Relaxed surfaces of Cu2BeSnTe4 (I-4)

Miller indices refer to the conventional cell with roughly a = 6.1 Å, c = 12.0 Å. A slab's termination, or an adsorbate's site, needn't be the most stable one. Unless it was free, the lattice is the bulk crystal's, which may come from another functional.

A (102) slab (8 Be, 16 Cu, 8 Sn and 32 Te atoms), relaxed in r2SCAN with the first 24 atoms held:
64
Lattice="6.0215 0 0 0 16.9606 0 0 0 29.4553" pbc="T T F"
Te 1.454 6.281 11.715
Te 4.368 8.332 13.5
Sn 3.011 2.031 13.634
Te 4.568 4.353 13.627
Be 3.011 6.272 13.634
Cu 3.011 10.512 13.634
Cu 3.011 14.752 13.634
Te 4.664 16.739 13.572
Te 4.465 12.623 13.835
Te 1.357 14.674 15.62
Te 1.653 6.121 15.692
Te 1.557 10.696 15.747
Cu 0 4.134 15.754
Sn 0 8.374 15.754
Be 0 12.614 15.754
Cu 0 16.854 15.754
Te 1.454 2.005 15.955
Te 4.368 4.056 17.74
Te 4.664 12.463 17.812
Te 4.568 0.078 17.867
Be 3.011 1.996 17.874
Cu 3.011 6.236 17.874
Cu 3.011 10.476 17.874
Sn 3.011 14.716 17.874
Sn 5.781 16.914 6.992
Te 1.402 6.171 7.133
Te 1.659 14.789 7.117
Te 1.593 2.181 7.227
Te 1.602 10.554 7.353
Cu 0.471 8.399 7.843
Cu 0.439 12.727 7.827
Be 0.416 4.105 7.878
Te 4.331 12.656 9.211
Be 2.935 10.568 9.318
Cu 2.92 14.856 9.325
Cu 2.973 1.95 9.388
Te 4.599 3.987 9.393
Sn 3.041 6.334 9.38
Te 4.576 8.681 9.413
Te 4.503 16.866 9.584
Te 1.345 1.986 11.393
Cu 6.018 4.171 11.519
Cu 0.012 8.42 11.52
Te 1.663 10.414 11.471
Sn 6 12.658 11.477
Te 1.564 14.966 11.512
Be 6.017 16.884 11.507
Te 4.456 8.352 18.064
Te 1.622 1.805 19.92
Te 1.428 10.432 19.865
Te 1.527 6.472 19.96
Be 6.007 8.465 20.001
Cu 5.987 12.516 20.035
Sn 5.994 4.122 20.056
Cu 5.939 16.82 20.086
Te 1.404 14.681 20.17
Cu 3.478 6.303 21.544
Be 3.409 14.678 21.541
Cu 3.532 1.918 21.561
Te 4.788 8.374 22.082
Te 4.576 12.72 22.163
Te 4.479 16.658 22.167
Te 4.454 4.103 22.335
Sn 2.812 10.451 22.407
